Relaxed surfaces of BaAuSi (P213)

Miller indices refer to the conventional cell with roughly a = 6.8 Å. A slab's termination, or an adsorbate's site, needn't be the most stable one. Unless it was free, the lattice is the bulk crystal's, which may come from another functional.

A (110) slab with Ba2 beyond the crystal's formula (Au8Ba10Si8), relaxed in r2SCAN:
26
Lattice="6.8244 0 0 0 9.6511 0 0 0 25.6969" pbc="T T F"
Ba 0.805 9.65 8.203
Ba 4.205 2.425 8.268
Si 4.509 8.918 9.108
Ba 2.61 6.101 9.29
Au 0.615 3.247 9.385
Si 5.714 4.855 9.961
Au 6.117 7.278 10.118
Au 2.768 9.609 10.728
Si 2.304 2.38 10.882
Au 4.108 3.912 11.626
Si 1.148 7.975 11.641
Ba 6.026 1.065 11.673
Ba 0.798 4.822 12.771
Ba 4.21 7.242 12.926
Ba 2.613 1.348 14.024
Si 4.56 4.089 14.056
Au 0.695 8.152 14.07
Si 5.716 0.033 14.815
Au 6.18 2.455 14.969
Au 2.705 4.786 15.578
Si 2.301 7.209 15.736
Au 4.027 8.816 16.312
Ba 6.023 5.963 16.407
Si 1.096 3.146 16.589
Ba 0.793 9.639 17.429
Ba 4.217 2.414 17.494

A (110) slab with Au2 beyond the crystal's formula (Au12Ba10Si10), relaxed in r2SCAN:
32
Lattice="6.8244 0 0 0 9.6511 0 0 0 27.8639" pbc="T T F"
Ba 2.569 1.323 7.815
Au 0.639 8.349 8.454
Si 5.414 9.605 8.478
Au 6.288 2.115 9.061
Si 2.583 7.236 9.291
Au 2.52 4.879 9.55
Ba 5.882 5.746 9.777
Si 1.239 3.043 10.385
Au 4.141 8.732 10.404
Ba 0.826 9.521 11.521
Ba 4.211 2.379 11.651
Ba 2.65 6.1 12.674
Au 0.747 3.292 12.8
Si 4.518 8.864 12.798
Si 5.736 4.827 13.362
Au 6.143 7.217 13.6
Au 2.731 0.022 14.264
Si 2.324 2.411 14.501
Au 4.159 3.946 15.063
Si 1.106 8.026 15.065
Ba 6.063 1.138 15.19
Ba 0.799 4.859 16.213
Ba 4.238 7.369 16.343
Si 4.651 4.196 17.479
Au 0.729 8.158 17.459
Ba 2.469 1.492 18.087
Au 5.932 2.359 18.314
Si 5.995 0.002 18.573
Au 2.876 5.123 18.802
Si 2.002 7.285 19.386
Au 4.051 8.541 19.41
Ba 5.982 5.916 20.049

A (110) slab with Au6Ba4 beyond the crystal's formula (Au14Ba12Si8), relaxed in r2SCAN:
34
Lattice="6.8244 0 0 0 9.6511 0 0 0 29.426" pbc="T T F"
Au 2.029 2.124 8.145
Ba 5.706 1.202 8.596
Au 1.712 9.01 8.673
Au 3.974 3.958 8.901
Ba 0.806 4.975 9.615
Ba 4.119 7.23 10.044
Ba 2.579 1.31 11.178
Si 4.718 4.138 11.179
Au 0.638 8.104 11.187
Si 5.653 9.649 11.743
Au 6.195 2.397 12.025
Au 2.753 4.78 12.533
Si 2.287 7.193 12.743
Si 1.151 3.18 13.541
Ba 6.111 5.939 13.539
Au 4.127 8.699 13.47
Ba 0.784 9.628 14.606
Ba 4.196 2.436 14.821
Ba 2.699 6.125 15.887
Si 4.563 8.883 15.885
Au 0.715 3.365 15.956
Si 5.699 4.871 16.683
Au 6.166 7.284 16.893
Au 2.782 0.015 17.401
Si 2.241 2.415 17.683
Ba 5.991 1.103 18.248
Au 4.051 3.959 18.239
Si 1.306 7.926 18.247
Ba 0.706 4.834 19.382
Ba 4.218 7.089 19.811
Au 0.562 8.105 20.525
Ba 2.293 1.211 20.83
Au 5.125 3.054 20.753
Au 5.441 0.288 21.281

A (110) slab with Au2Ba4 beyond the crystal's formula (Au10Ba12Si8), relaxed in r2SCAN:
30
Lattice="6.8244 0 0 0 9.6511 0 0 0 27.8639" pbc="T T F"
Ba 6.007 1.507 8.055
Au 3.281 3.258 8.175
Ba 0.895 5.054 9.238
Ba 4.183 7.235 9.276
Si 4.703 4.096 10.125
Au 0.682 8.154 10.422
Ba 2.625 1.254 10.491
Si 5.671 0.017 10.899
Au 6.253 2.476 11.24
Au 2.887 4.744 11.757
Si 2.353 7.171 11.887
Au 4.186 8.663 12.67
Si 1.244 3.176 12.787
Ba 6.089 5.879 12.776
Ba 0.838 9.641 13.782
Ba 4.25 2.423 14.082
Ba 2.677 6.185 15.088
Si 4.656 8.888 15.077
Au 0.774 3.401 15.194
Si 5.765 4.893 15.977
Au 6.299 7.32 16.107
Au 2.841 9.588 16.624
Si 2.259 2.396 16.965
Ba 6.037 1.159 17.373
Au 4.094 3.91 17.442
Si 1.291 7.967 17.739
Ba 0.771 4.828 18.588
Ba 4.307 7.01 18.626
Au 6.694 8.806 19.689
Ba 2.595 0.906 19.809

A (110) slab with Ba4 beyond the crystal's formula (Au8Ba12Si8), relaxed in r2SCAN:
28
Lattice="6.8244 0 0 0 9.6511 0 0 0 27.8639" pbc="T T F"
Ba 5.551 1.635 8.052
Ba 0.969 4.945 9.249
Ba 4.216 7.259 9.3
Si 4.612 4.075 10.113
Ba 2.528 1.268 10.445
Au 0.622 8.089 10.486
Si 5.649 0.054 10.872
Au 6.231 2.489 11.224
Au 2.849 4.742 11.777
Si 2.347 7.175 11.922
Au 4.176 8.694 12.65
Si 1.211 3.175 12.791
Ba 6.06 5.863 12.753
Ba 0.823 9.648 13.801
Ba 4.236 2.416 14.063
Ba 2.648 6.201 15.111
Si 4.624 8.888 15.073
Au 0.764 3.37 15.214
Si 5.759 4.889 15.942
Au 6.261 7.322 16.087
Au 2.818 9.575 16.64
Si 2.237 2.359 16.992
Ba 5.94 1.145 17.419
Au 4.034 3.975 17.378
Si 1.2 7.989 17.751
Ba 0.803 4.805 18.564
Ba 4.381 7.119 18.615
Ba 2.138 0.778 19.812
